Relaxed structures from a DFT study of the reaction O-H* + O-Hf(OH)3* → (O)2Hf(OH)2* + H2O (condensation; following O-H* + HfCl4 → O-HfCl3* + HCl and then O-HfCl3* + H2O → O-HfCl2(OH)* + HCl and then O-HfCl2(OH)* + H2O → O-HfCl(OH)2* + HCl and then O-HfCl(OH)2* + H2O → O-Hf(OH)3* + HCl; the grafted Hf is bonded to one O and two OH of the surface) on hydroxylated α-Al2O3(0001), with 15.3 bridging OH per nm²

They can include metastable forms and reference structures, such as a clean host or a free molecule. Learned potentials proposed many of the starting structures, and made any amorphous part.

A slab (Al49Cl2H21HfO85), relaxed in r2SCAN+rVV10 with the first 35 atoms held:
158
Lattice="12.5758 0 0 -6.2879 10.891 0 0 0 22.5" pbc="T T F"
Al 0.001 0 6
Al 8.085 1.556 6
Al 3.594 3.112 6
Al -0.897 4.668 6
Al 7.187 6.224 6
Al 2.696 7.78 6
Al -1.796 9.335 6
O 11.002 0.59 6.137
O 1.299 1.069 6.137
O 3.871 1.453 6.137
O 6.511 2.146 6.137
O 9.383 2.625 6.137
O -0.621 3.009 6.137
O 2.019 3.702 6.137
O 4.892 4.181 6.137
O 7.464 4.565 6.137
O -2.472 5.258 6.137
O 0.401 5.737 6.137
O 2.972 6.121 6.137
O 5.612 6.814 6.137
O -4.091 7.293 6.137
O -1.519 7.677 6.137
O 1.121 8.369 6.137
O 3.994 8.848 6.137
O 6.565 9.233 6.137
O -3.37 9.925 6.137
O -0.498 10.404 6.137
O 2.074 10.789 6.137
Al 5.391 1.038 7.002
Al 0.899 2.594 7.002
Al 8.984 4.149 7.002
Al 4.492 5.705 7.002
Al 0.001 7.261 7.002
Al -4.491 8.817 7.002
Al 3.594 10.373 7.002
Al 2.695 0.516 7.281
Al 10.78 2.073 7.281
Al 6.291 3.63 7.281
Al 1.796 5.187 7.276
Al -2.695 6.744 7.281
Al 5.392 8.299 7.283
Al 0.899 9.857 7.281
O 4.276 0.068 8.281
O 6.79 0.561 8.279
O 9.599 0.934 8.278
O -0.214 1.618 8.281
O 2.298 2.113 8.274
O 5.109 2.49 8.28
O 7.87 3.178 8.283
O 10.382 3.669 8.277
O 0.614 4.045 8.276
O 3.378 4.734 8.278
O 5.891 5.225 8.28
O 8.701 5.599 8.281
O -1.118 6.292 8.275
O 1.399 6.786 8.277
O 4.206 7.154 8.279
O 6.972 7.843 8.279
O -3.092 8.339 8.277
O -0.286 8.715 8.281
O 2.477 9.403 8.281
O 4.992 9.892 8.279
O -4.774 10.265 8.278
Al 3.598 3.107 9.136
Al -0.905 4.667 9.142
Al 8.089 1.556 9.156
Al 7.191 6.224 9.153
Al 2.695 7.785 9.151
Al -1.803 9.339 9.156
Al -6.283 10.883 9.158
Al 5.392 1.037 9.618
Al 0.895 2.573 9.605
Al 8.983 4.151 9.62
Al 4.5 5.708 9.605
Al -0.014 7.282 9.6
Al -4.489 8.816 9.618
Al 3.596 10.374 9.615
O 2.209 3.597 10.441
O 0.201 5.641 10.433
O 8.365 0.128 10.462
O 11.189 0.476 10.469
O 1.118 0.952 10.463
O 3.865 1.674 10.463
O 6.695 2.039 10.473
O 9.205 2.524 10.473
O -0.61 3.228 10.464
O 4.696 4.08 10.477
O 7.462 4.789 10.471
O -2.28 5.139 10.474
O 2.961 6.336 10.458
O 5.801 6.704 10.458
O 8.307 7.183 10.47
O -1.523 7.899 10.466
O 1.304 8.253 10.475
O 3.807 8.734 10.461
O 6.566 9.45 10.468
O -3.181 9.811 10.471
O -0.676 10.297 10.467
Al 1.763 5.184 11.251
Al 2.7 0.505 11.421
Al 10.788 2.068 11.401
Al 6.293 3.633 11.408
Al -2.689 6.731 11.403
Al 5.393 8.293 11.406
Al 0.913 9.868 11.393
Al 12.558 0.009 11.731
Al 8.071 1.588 11.731
Al 3.581 3.106 11.695
Al -0.874 4.653 11.721
Al 7.162 6.245 11.719
Al 2.692 7.808 11.733
Al -1.796 9.342 11.726
O -1.269 6.213 12.55
O 4.217 7.307 12.536
O 6.943 0.455 12.61
O 9.609 1.11 12.575
O -0.411 1.536 12.623
O 2.426 2.026 12.553
H 0.352 2.137 12.647
O 5.102 2.676 12.571
O 7.658 3.106 12.633
O -1.997 3.55 12.631
O 0.682 4.317 12.609
O 3.171 4.692 12.623
O 6.008 5.128 12.59
H 3.945 5.299 12.647
O 8.691 5.772 12.599
H 0.652 7.048 12.646
O 6.767 7.762 12.624
O -2.936 8.22 12.608
O -0.244 8.877 12.577
O 2.28 9.33 12.613
O 5.128 9.777 12.595
O -4.767 10.437 12.584
O -2.215 10.858 12.628
H 4.808 0.598 12.68
H 8.396 3.735 12.683
O 1.559 6.674 12.663
H 7.508 8.39 12.652
H 3.043 9.932 12.658
H 7.32 0.18 13.45
H 9.776 1.352 13.486
H 2.469 2.008 13.517
H 5.259 2.847 13.499
H -1.607 3.268 13.463
H 6.294 4.902 13.477
H -1.366 6.14 13.505
H 8.75 6.088 13.501
H 4.319 7.35 13.492
H -2.629 8.052 13.501
H -0.105 9.153 13.484
H 5.425 9.497 13.464
H -4.599 10.693 13.492
Hf 1.665 4.96 14.199
O 2.024 3.215 15.038
Cl 3.411 6.206 15.398
Cl -0.243 5.76 15.47
H 2.368 3.077 15.922

A slab (Al49Cl2H21HfO85), relaxed in r2SCAN+rVV10 with the first 35 atoms held:
158
Lattice="12.5758 0 0 -6.2879 10.891 0 0 0 22.5" pbc="T T F"
Al 0.001 0 6
Al 8.085 1.556 6
Al 3.594 3.112 6
Al -0.897 4.668 6
Al 7.187 6.224 6
Al 2.696 7.78 6
Al -1.796 9.335 6
O 11.002 0.59 6.137
O 1.299 1.069 6.137
O 3.871 1.453 6.137
O 6.511 2.146 6.137
O 9.383 2.625 6.137
O -0.621 3.009 6.137
O 2.019 3.702 6.137
O 4.892 4.181 6.137
O 7.464 4.565 6.137
O -2.472 5.258 6.137
O 0.401 5.737 6.137
O 2.972 6.121 6.137
O 5.612 6.814 6.137
O -4.091 7.293 6.137
O -1.519 7.677 6.137
O 1.121 8.369 6.137
O 3.994 8.848 6.137
O 6.565 9.233 6.137
O -3.37 9.925 6.137
O -0.498 10.404 6.137
O 2.074 10.789 6.137
Al 5.391 1.038 7.002
Al 0.899 2.594 7.002
Al 8.984 4.149 7.002
Al 4.492 5.705 7.002
Al 0.001 7.261 7.002
Al -4.491 8.817 7.002
Al 3.594 10.373 7.002
Al 2.695 0.517 7.281
Al 10.78 2.074 7.281
Al 6.291 3.631 7.282
Al 1.796 5.187 7.276
Al -2.695 6.744 7.281
Al 5.392 8.299 7.282
Al 0.899 9.857 7.281
O 4.276 0.068 8.281
O 6.79 0.562 8.279
O 9.599 0.934 8.278
O -0.214 1.618 8.28
O 2.298 2.114 8.275
O 5.109 2.491 8.28
O 7.87 3.178 8.283
O 10.382 3.67 8.278
O 0.614 4.044 8.277
O 3.378 4.732 8.28
O 5.89 5.224 8.281
O 8.701 5.599 8.282
O -1.119 6.292 8.275
O 1.399 6.786 8.275
O 4.206 7.154 8.279
O 6.972 7.842 8.28
O -3.092 8.338 8.277
O -0.286 8.714 8.28
O 2.477 9.403 8.28
O 4.992 9.893 8.278
O -4.774 10.265 8.277
Al 3.598 3.106 9.139
Al -0.905 4.667 9.144
Al 2.694 7.785 9.147
Al 8.09 1.557 9.155
Al 7.191 6.223 9.154
Al -1.803 9.339 9.155
Al -6.283 10.882 9.157
Al 5.393 1.038 9.617
Al 0.893 2.574 9.605
Al 8.983 4.152 9.621
Al 4.498 5.708 9.607
Al -0.016 7.281 9.6
Al -4.49 8.813 9.618
Al 3.596 10.375 9.614
O 2.208 3.593 10.448
O 0.201 5.64 10.428
O 8.365 0.128 10.46
O 11.19 0.476 10.468
O 1.118 0.952 10.461
O 3.868 1.677 10.461
O 6.695 2.04 10.474
O 9.204 2.524 10.473
O -0.611 3.229 10.464
O 4.693 4.082 10.483
O 7.46 4.788 10.471
O -2.28 5.141 10.479
O 2.96 6.335 10.459
O 5.799 6.703 10.459
O 8.306 7.182 10.472
O -1.524 7.899 10.468
O 1.304 8.255 10.472
O 3.809 8.734 10.457
O 6.566 9.45 10.467
O -3.181 9.81 10.468
O -0.676 10.298 10.466
Al 1.76 5.181 11.253
Al 2.701 0.506 11.408
Al 10.789 2.067 11.401
Al 6.291 3.633 11.41
Al -2.69 6.731 11.413
Al 5.395 8.293 11.407
Al 0.914 9.868 11.388
Al 12.559 0.009 11.731
Al 8.071 1.588 11.73
Al 3.577 3.115 11.705
Al -0.883 4.655 11.724
Al 7.16 6.245 11.722
Al 2.698 7.811 11.724
Al -1.797 9.343 11.724
O 4.215 7.307 12.536
O 6.942 0.453 12.609
O 9.608 1.106 12.573
O -0.412 1.533 12.623
O 2.424 2.02 12.554
O 5.097 2.675 12.576
O 7.657 3.103 12.634
O -2.001 3.544 12.631
O 0.673 4.329 12.608
O 3.158 4.694 12.646
O 6.009 5.126 12.594
O 8.688 5.769 12.596
O -1.277 6.208 12.559
O 1.544 6.687 12.644
H 0.646 7.085 12.621
O 6.766 7.763 12.625
O -2.939 8.223 12.608
O -0.245 8.874 12.579
O 2.28 9.328 12.609
O 5.128 9.776 12.594
O -4.765 10.437 12.58
O -2.214 10.861 12.624
H 4.812 0.599 12.673
H 0.354 2.13 12.664
H 8.395 3.733 12.682
H 3.932 5.3 12.662
H 7.508 8.39 12.652
H 3.04 9.933 12.657
H 7.324 0.182 13.448
H 9.779 1.346 13.484
H 2.564 1.895 13.498
H 5.256 2.845 13.504
H -1.604 3.259 13.46
H 6.305 4.894 13.477
H 8.766 6.067 13.503
H -1.236 6.187 13.524
H 4.301 7.372 13.493
H -2.632 8.048 13.499
H -0.104 9.176 13.477
H 5.422 9.5 13.465
H -4.603 10.685 13.491
Hf 1.58 5.067 14.202
O -0.058 5.821 15.016
Cl 3.26 6.395 15.403
Cl 1.899 3.045 15.483
H -0.12 6.18 15.904

A slab (Al49Cl2H21HfO85), relaxed in r2SCAN+rVV10 with the first 35 atoms held:
158
Lattice="12.5758 0 0 -6.2879 10.891 0 0 0 22.5" pbc="T T F"
Al 0.001 0 6
Al 8.085 1.556 6
Al 3.594 3.112 6
Al -0.897 4.668 6
Al 7.187 6.224 6
Al 2.696 7.78 6
Al -1.796 9.335 6
O 11.002 0.59 6.137
O 1.299 1.069 6.137
O 3.871 1.453 6.137
O 6.511 2.146 6.137
O 9.383 2.625 6.137
O -0.621 3.009 6.137
O 2.019 3.702 6.137
O 4.892 4.181 6.137
O 7.464 4.565 6.137
O -2.472 5.258 6.137
O 0.401 5.737 6.137
O 2.972 6.121 6.137
O 5.612 6.814 6.137
O -4.091 7.293 6.137
O -1.519 7.677 6.137
O 1.121 8.369 6.137
O 3.994 8.848 6.137
O 6.565 9.233 6.137
O -3.37 9.925 6.137
O -0.498 10.404 6.137
O 2.074 10.789 6.137
Al 5.391 1.038 7.002
Al 0.899 2.594 7.002
Al 8.984 4.149 7.002
Al 4.492 5.705 7.002
Al 0.001 7.261 7.002
Al -4.491 8.817 7.002
Al 3.594 10.373 7.002
Al 2.695 0.516 7.28
Al 10.78 2.074 7.282
Al 6.292 3.631 7.281
Al 1.796 5.187 7.276
Al -2.695 6.744 7.281
Al 5.392 8.299 7.283
Al 0.899 9.857 7.281
O 4.276 0.068 8.28
O 6.79 0.562 8.279
O 9.6 0.934 8.279
O -0.214 1.618 8.282
O 2.298 2.113 8.274
O 5.11 2.491 8.278
O 7.871 3.178 8.283
O 10.383 3.669 8.279
O 0.614 4.044 8.278
O 3.378 4.732 8.278
O 5.89 5.225 8.281
O 8.701 5.599 8.281
O -1.118 6.292 8.275
O 1.398 6.786 8.274
O 4.206 7.154 8.279
O 6.971 7.842 8.281
O -3.093 8.338 8.276
O -0.287 8.715 8.279
O 2.478 9.403 8.28
O 4.992 9.893 8.28
O -4.775 10.265 8.278
Al 3.599 3.106 9.134
Al -0.906 4.668 9.148
Al 2.694 7.785 9.148
Al 8.091 1.557 9.156
Al 7.19 6.222 9.154
Al -1.804 9.339 9.154
Al 6.292 10.882 9.159
Al 5.395 1.037 9.615
Al 0.894 2.573 9.604
Al 8.985 4.152 9.621
Al 4.497 5.71 9.607
Al -0.014 7.283 9.598
Al -4.493 8.814 9.619
Al 3.598 10.374 9.617
O 2.209 3.59 10.446
O 0.202 5.643 10.431
O 8.366 0.13 10.461
O 11.19 0.478 10.471
O 1.119 0.952 10.462
O 3.868 1.675 10.457
O 6.696 2.041 10.472
O 9.207 2.525 10.475
O -0.604 3.23 10.471
O 4.695 4.08 10.478
O 7.462 4.788 10.471
O -2.278 5.137 10.478
O 2.956 6.334 10.453
O 5.798 6.703 10.464
O 8.306 7.182 10.47
O -1.524 7.899 10.464
O 1.303 8.258 10.47
O 3.809 8.734 10.462
O 6.564 9.449 10.472
O -3.182 9.809 10.467
O -0.677 10.298 10.465
Al 1.76 5.181 11.252
Al 2.701 0.503 11.405
Al 10.793 2.071 11.405
Al 6.292 3.632 11.405
Al -2.689 6.729 11.401
Al 5.39 8.29 11.423
Al 0.912 9.872 11.39
Al 12.56 0.008 11.733
Al 8.073 1.59 11.731
Al 3.577 3.107 11.694
Al -0.86 4.655 11.735
Al 7.162 6.245 11.721
Al 2.694 7.817 11.725
Al -1.798 9.342 11.724
O -1.27 6.22 12.549
O 4.203 7.314 12.544
O 6.939 0.459 12.607
O 9.611 1.115 12.577
O -0.405 1.536 12.626
O 2.427 2.018 12.557
O 5.098 2.675 12.57
O 7.656 3.107 12.634
O -1.988 3.552 12.639
O 0.698 4.35 12.628
O 3.175 4.694 12.625
O 6.009 5.126 12.595
H 3.963 5.284 12.648
O 8.691 5.771 12.599
O 1.544 6.695 12.643
H 0.632 7.06 12.614
O 6.769 7.761 12.63
O -2.938 8.221 12.606
O -0.246 8.879 12.573
O 2.276 9.337 12.609
O 5.127 9.78 12.598
O -4.763 10.435 12.579
O -2.215 10.862 12.622
H 4.816 0.594 12.668
H 0.362 2.131 12.663
H 8.395 3.737 12.683
H 7.51 8.389 12.651
H 3.039 9.938 12.655
H 7.311 0.183 13.448
H 9.776 1.355 13.489
H 2.613 1.877 13.491
H 5.254 2.834 13.501
H -1.592 3.261 13.466
H 6.321 4.878 13.468
H 8.753 6.093 13.5
H -1.356 6.166 13.506
H 4.217 7.263 13.508
H -2.635 8.058 13.501
H -0.105 9.146 13.483
H 5.411 9.493 13.469
H -4.598 10.681 13.49
Hf 1.706 5.099 14.204
O 3.171 6.279 14.9
Cl 2.203 3.135 15.513
Cl -0.187 5.932 15.474
H 3.397 6.294 15.833

A slab (Al49Cl2H21HfO85), relaxed in r2SCAN+rVV10 with the first 35 atoms held:
158
Lattice="12.5758 0 0 -6.2879 10.891 0 0 0 22.5" pbc="T T F"
Al 0.001 0 6
Al 8.085 1.556 6
Al 3.594 3.112 6
Al -0.897 4.668 6
Al 7.187 6.224 6
Al 2.696 7.78 6
Al -1.796 9.335 6
O 11.002 0.59 6.137
O 1.299 1.069 6.137
O 3.871 1.453 6.137
O 6.511 2.146 6.137
O 9.383 2.625 6.137
O -0.621 3.009 6.137
O 2.019 3.702 6.137
O 4.892 4.181 6.137
O 7.464 4.565 6.137
O -2.472 5.258 6.137
O 0.401 5.737 6.137
O 2.972 6.121 6.137
O 5.612 6.814 6.137
O -4.091 7.293 6.137
O -1.519 7.677 6.137
O 1.121 8.369 6.137
O 3.994 8.848 6.137
O 6.565 9.233 6.137
O -3.37 9.925 6.137
O -0.498 10.404 6.137
O 2.074 10.788 6.137
Al 5.39 1.038 7.002
Al 0.899 2.594 7.002
Al 8.984 4.149 7.002
Al 4.492 5.705 7.002
Al 0.001 7.261 7.002
Al -4.49 8.817 7.002
Al 3.594 10.373 7.002
Al 2.695 0.516 7.281
Al 10.78 2.073 7.281
Al 6.291 3.631 7.281
Al 1.796 5.188 7.276
Al -2.695 6.744 7.281
Al 5.392 8.299 7.283
Al 0.899 9.857 7.281
O 4.277 0.068 8.282
O 6.79 0.562 8.279
O 9.599 0.934 8.278
O -0.214 1.618 8.281
O 2.298 2.114 8.275
O 5.109 2.491 8.28
O 7.87 3.178 8.283
O 10.382 3.669 8.277
O 0.614 4.045 8.276
O 3.378 4.734 8.278
O 5.891 5.225 8.28
O 8.701 5.599 8.281
O -1.118 6.292 8.275
O 1.399 6.786 8.277
O 4.206 7.154 8.28
O 6.973 7.843 8.28
O -3.091 8.339 8.278
O -0.286 8.714 8.281
O 2.477 9.403 8.281
O 4.993 9.893 8.279
O -4.774 10.266 8.278
Al 3.598 3.108 9.136
Al -0.905 4.667 9.142
Al 8.089 1.556 9.156
Al 7.192 6.224 9.153
Al 2.695 7.785 9.151
Al -1.802 9.34 9.157
Al -6.283 10.883 9.158
Al 5.393 1.037 9.618
Al 0.896 2.573 9.606
Al 8.983 4.151 9.62
Al 4.5 5.709 9.605
Al -0.014 7.282 9.6
Al -4.489 8.816 9.619
Al 3.596 10.374 9.616
O 2.21 3.597 10.441
O 0.201 5.641 10.433
O 8.365 0.128 10.462
O 11.189 0.476 10.469
O 1.118 0.952 10.463
O 3.865 1.675 10.463
O 6.695 2.04 10.473
O 9.205 2.524 10.473
O -0.609 3.228 10.464
O 4.696 4.08 10.477
O 7.462 4.789 10.471
O -2.28 5.139 10.475
O 2.961 6.336 10.458
O 5.801 6.704 10.458
O 8.307 7.183 10.47
O -1.523 7.899 10.467
O 1.304 8.253 10.476
O 3.808 8.734 10.461
O 6.566 9.451 10.469
O -3.181 9.811 10.472
O -0.675 10.297 10.467
Al 1.763 5.185 11.251
Al 2.7 0.506 11.421
Al 10.788 2.068 11.401
Al 6.294 3.634 11.408
Al -2.689 6.731 11.403
Al 5.394 8.293 11.406
Al 0.913 9.868 11.394
Al 12.559 0.01 11.731
Al 8.071 1.588 11.731
Al 3.581 3.106 11.695
Al -0.874 4.653 11.721
Al 7.163 6.245 11.72
Al 2.693 7.808 11.733
Al -1.796 9.343 11.727
O 4.217 7.307 12.537
O 6.943 0.455 12.611
O 9.609 1.111 12.575
O -0.411 1.536 12.623
O 2.426 2.027 12.553
H 0.352 2.137 12.648
O 5.103 2.676 12.571
O 7.658 3.106 12.633
O -1.997 3.551 12.631
O 0.682 4.317 12.609
O 3.171 4.692 12.623
O 6.008 5.128 12.59
H 3.945 5.3 12.648
O 8.691 5.772 12.599
O -1.268 6.213 12.55
H 0.651 7.047 12.646
O 6.767 7.763 12.625
O -2.936 8.22 12.609
O -0.244 8.877 12.578
O 2.28 9.33 12.614
O 5.128 9.777 12.596
O -4.767 10.438 12.585
O -2.214 10.858 12.628
H 4.809 0.598 12.68
H 8.396 3.735 12.683
O 1.559 6.674 12.663
H 7.508 8.39 12.653
H 3.042 9.932 12.659
H 7.317 0.182 13.452
H 9.776 1.353 13.486
H 2.469 2.009 13.518
H 5.26 2.847 13.499
H -1.607 3.269 13.463
H 6.295 4.901 13.477
H -1.367 6.139 13.505
H 8.75 6.089 13.501
H 4.319 7.352 13.492
H -2.63 8.053 13.502
H -0.105 9.151 13.485
H 5.425 9.497 13.464
H -4.599 10.696 13.492
Hf 1.665 4.96 14.199
O 2.025 3.215 15.037
Cl 3.409 6.207 15.4
Cl -0.245 5.758 15.471
H 2.375 3.08 15.92

A slab (Al49ClH22HfO86), relaxed in r2SCAN+rVV10 with the first 35 atoms held:
159
Lattice="12.5758 0 0 -6.2879 10.891 0 0 0 22.5" pbc="T T F"
Al 0.001 0 6
Al 8.085 1.556 6
Al 3.594 3.112 6
Al -0.897 4.668 6
Al 7.187 6.224 6
Al 2.696 7.78 6
Al -1.796 9.335 6
O 11.002 0.59 6.137
O 1.299 1.069 6.137
O 3.871 1.453 6.137
O 6.511 2.146 6.137
O 9.383 2.625 6.137
O -0.621 3.009 6.137
O 2.019 3.702 6.137
O 4.892 4.181 6.137
O 7.464 4.565 6.137
O -2.472 5.258 6.137
O 0.401 5.737 6.137
O 2.972 6.121 6.137
O 5.612 6.814 6.137
O -4.091 7.293 6.137
O -1.519 7.677 6.137
O 1.121 8.369 6.137
O 3.994 8.848 6.137
O 6.565 9.233 6.137
O -3.37 9.925 6.137
O -0.498 10.404 6.137
O 2.074 10.788 6.137
Al 5.39 1.038 7.002
Al 0.899 2.594 7.002
Al 8.984 4.149 7.002
Al 4.492 5.705 7.002
Al 0.001 7.261 7.002
Al -4.49 8.817 7.002
Al 3.594 10.373 7.002
Al 2.695 0.517 7.281
Al 10.78 2.073 7.281
Al 6.291 3.631 7.281
Al 1.797 5.187 7.276
Al -2.695 6.744 7.281
Al 5.392 8.299 7.283
Al 0.899 9.856 7.281
O 4.276 0.068 8.283
O 6.789 0.562 8.279
O 9.599 0.934 8.278
O -0.214 1.617 8.28
O 2.298 2.113 8.275
O 5.108 2.491 8.281
O 7.869 3.178 8.283
O 10.381 3.67 8.278
O 0.614 4.044 8.274
O 3.379 4.734 8.277
O 5.891 5.225 8.281
O 8.701 5.599 8.282
O -1.119 6.292 8.274
O 1.399 6.786 8.275
O 4.207 7.154 8.279
O 6.973 7.843 8.281
O -3.091 8.339 8.279
O -0.287 8.714 8.281
O 2.478 9.402 8.281
O 4.993 9.892 8.279
O -4.773 10.265 8.279
Al 3.597 3.108 9.139
Al -0.903 4.667 9.141
Al 2.695 7.784 9.149
Al 8.089 1.556 9.154
Al 7.192 6.224 9.154
Al -1.803 9.34 9.157
Al -6.283 10.882 9.157
Al 5.39 1.038 9.619
Al 0.895 2.574 9.606
Al 8.983 4.153 9.62
Al 4.499 5.708 9.605
Al -0.015 7.28 9.6
Al -4.488 8.815 9.621
Al 3.596 10.373 9.614
O 2.21 3.597 10.437
O 0.201 5.639 10.425
O 8.365 0.127 10.461
O 11.189 0.474 10.468
O 1.118 0.953 10.464
O 3.865 1.676 10.468
O 6.695 2.039 10.474
O 9.203 2.523 10.471
O -0.615 3.226 10.457
O 4.697 4.081 10.477
O 7.462 4.789 10.471
O -2.28 5.142 10.479
O 2.962 6.337 10.456
O 5.8 6.704 10.461
O 8.307 7.183 10.474
O -1.523 7.898 10.471
O 1.304 8.254 10.472
O 3.808 8.734 10.462
O 6.567 9.45 10.47
O -3.182 9.812 10.475
O -0.676 10.298 10.467
Al 1.761 5.182 11.253
Al 2.7 0.51 11.425
Al 10.787 2.066 11.396
Al 6.293 3.634 11.406
Al -2.686 6.73 11.414
Al 5.393 8.292 11.407
Al 0.913 9.866 11.387
Al 12.558 0.01 11.73
Al 8.069 1.587 11.729
Al 3.579 3.115 11.702
Al -0.882 4.652 11.718
Al 7.163 6.246 11.721
Al 2.692 7.804 11.729
Al -1.797 9.344 11.725
O 4.214 7.304 12.544
O 6.945 0.451 12.612
O 9.608 1.105 12.572
O -0.413 1.536 12.622
O 2.427 2.03 12.559
H 0.346 2.142 12.642
O 5.103 2.675 12.572
O 7.659 3.104 12.634
O -2.005 3.543 12.626
O 0.671 4.304 12.587
O 3.164 4.695 12.625
O 6.013 5.126 12.594
H 3.929 5.312 12.645
O 8.69 5.77 12.599
O -1.27 6.202 12.566
O 1.551 6.671 12.643
H 0.649 7.057 12.63
O 6.766 7.763 12.629
O -2.934 8.22 12.614
O -0.245 8.876 12.58
O 2.279 9.325 12.613
O 5.128 9.776 12.598
O -4.768 10.44 12.588
O -2.213 10.858 12.631
H 4.806 0.602 12.682
H 8.4 3.731 12.678
H 7.508 8.39 12.655
H 3.042 9.927 12.656
H 7.339 0.174 13.443
H 9.777 1.356 13.48
H 2.449 2.03 13.524
H 5.256 2.859 13.498
H -1.604 3.262 13.453
H 6.319 4.888 13.471
H 8.764 6.082 13.501
H -1.234 6.154 13.531
H 4.305 7.373 13.499
H -2.601 8.035 13.494
H -0.103 9.183 13.476
H 5.437 9.494 13.462
H -4.602 10.709 13.492
Hf 1.595 4.981 14.198
O 1.973 3.234 15.063
O -0.055 5.708 15.052
Cl 3.269 6.283 15.47
H 2.319 3.094 15.945
H -0.113 6.092 15.928

A slab (Al49ClH22HfO86), relaxed in r2SCAN+rVV10 with the first 35 atoms held:
159
Lattice="12.5758 0 0 -6.2879 10.891 0 0 0 22.5" pbc="T T F"
Al 0.001 0 6
Al 8.085 1.556 6
Al 3.594 3.112 6
Al -0.897 4.668 6
Al 7.187 6.224 6
Al 2.696 7.78 6
Al -1.796 9.335 6
O 11.002 0.59 6.137
O 1.299 1.069 6.137
O 3.871 1.453 6.137
O 6.511 2.146 6.137
O 9.383 2.625 6.137
O -0.621 3.009 6.137
O 2.019 3.702 6.137
O 4.892 4.181 6.137
O 7.464 4.565 6.137
O -2.472 5.258 6.137
O 0.401 5.737 6.137
O 2.972 6.121 6.137
O 5.612 6.814 6.137
O -4.091 7.293 6.137
O -1.519 7.677 6.137
O 1.121 8.369 6.137
O 3.994 8.848 6.137
O 6.565 9.233 6.137
O -3.37 9.925 6.137
O -0.498 10.404 6.137
O 2.074 10.788 6.137
Al 5.39 1.038 7.002
Al 0.899 2.594 7.002
Al 8.984 4.149 7.002
Al 4.492 5.705 7.002
Al 0.001 7.261 7.002
Al -4.49 8.817 7.002
Al 3.594 10.373 7.002
Al 2.694 0.517 7.281
Al 10.78 2.073 7.282
Al 6.292 3.631 7.281
Al 1.796 5.187 7.276
Al -2.695 6.744 7.281
Al 5.392 8.299 7.283
Al 0.899 9.856 7.281
O 4.276 0.068 8.281
O 6.79 0.561 8.279
O 9.6 0.934 8.279
O -0.214 1.617 8.282
O 2.298 2.113 8.274
O 5.109 2.49 8.28
O 7.87 3.178 8.283
O 10.382 3.669 8.279
O 0.614 4.044 8.276
O 3.379 4.733 8.276
O 5.891 5.225 8.281
O 8.701 5.599 8.282
O -1.119 6.292 8.274
O 1.398 6.786 8.274
O 4.207 7.155 8.28
O 6.972 7.843 8.281
O -3.093 8.339 8.278
O -0.287 8.715 8.28
O 2.478 9.402 8.282
O 4.992 9.892 8.281
O -4.774 10.265 8.279
Al 3.597 3.109 9.134
Al -0.905 4.668 9.146
Al 8.09 1.556 9.154
Al 7.191 6.224 9.153
Al 2.694 7.783 9.15
Al -1.804 9.34 9.155
Al -6.283 10.882 9.159
Al 5.392 1.037 9.617
Al 0.896 2.574 9.606
Al 8.985 4.152 9.62
Al 4.498 5.71 9.606
Al -0.015 7.282 9.598
Al -4.491 8.816 9.62
Al 3.597 10.371 9.617
O 2.212 3.597 10.44
O 0.198 5.642 10.427
O 8.367 0.128 10.463
O 11.189 0.476 10.471
O 1.119 0.952 10.464
O 3.865 1.674 10.463
O 6.697 2.039 10.472
O 9.205 2.524 10.474
O -0.608 3.227 10.465
O 4.699 4.079 10.474
O 7.464 4.789 10.471
O -2.279 5.137 10.48
O 2.958 6.334 10.45
O 5.799 6.703 10.464
O 8.307 7.183 10.472
O -1.524 7.898 10.466
O 1.303 8.258 10.469
O 3.808 8.732 10.468
O 6.565 9.449 10.474
O -3.183 9.811 10.473
O -0.677 10.298 10.466
Al 1.757 5.185 11.256
Al 2.7 0.506 11.422
Al 10.79 2.07 11.4
Al 6.294 3.633 11.401
Al -2.687 6.728 11.402
Al 5.39 8.29 11.42
Al 0.912 9.868 11.389
Al 12.559 0.01 11.733
Al 8.072 1.588 11.729
Al 3.581 3.106 11.692
Al -0.86 4.651 11.73
Al 7.163 6.246 11.719
Al 2.687 7.807 11.73
Al -1.798 9.343 11.724
O 4.205 7.309 12.545
O 6.943 0.456 12.611
O 9.61 1.112 12.577
O -0.408 1.538 12.624
O 2.429 2.028 12.556
H 0.351 2.145 12.644
O 5.106 2.672 12.565
O 7.659 3.107 12.633
O -1.991 3.55 12.637
O 0.693 4.327 12.611
O 3.193 4.692 12.618
O 6.011 5.126 12.594
H 3.972 5.293 12.632
O 8.691 5.772 12.602
O -1.267 6.213 12.556
O 1.548 6.673 12.63
H 0.634 7.027 12.614
O 6.769 7.761 12.632
O -2.935 8.218 12.611
O -0.246 8.879 12.573
O 2.276 9.33 12.617
O 5.129 9.779 12.601
O -4.766 10.438 12.588
O -2.214 10.858 12.629
H 4.81 0.597 12.677
H 8.399 3.735 12.68
H 7.51 8.389 12.654
H 3.042 9.928 12.656
H 7.331 0.172 13.442
H 9.773 1.372 13.484
H 2.472 2.018 13.52
H 5.263 2.845 13.492
H -1.584 3.255 13.456
H 6.325 4.88 13.466
H -1.354 6.148 13.512
H 8.748 6.106 13.498
H 4.245 7.229 13.505
H -2.613 8.048 13.498
H -0.103 9.149 13.481
H 5.429 9.484 13.464
H -4.598 10.706 13.492
Hf 1.732 4.995 14.207
O 3.194 6.138 14.987
O 2.079 3.245 15.07
Cl -0.132 5.883 15.517
H 3.071 6.738 15.724
H 2.503 3.099 15.917
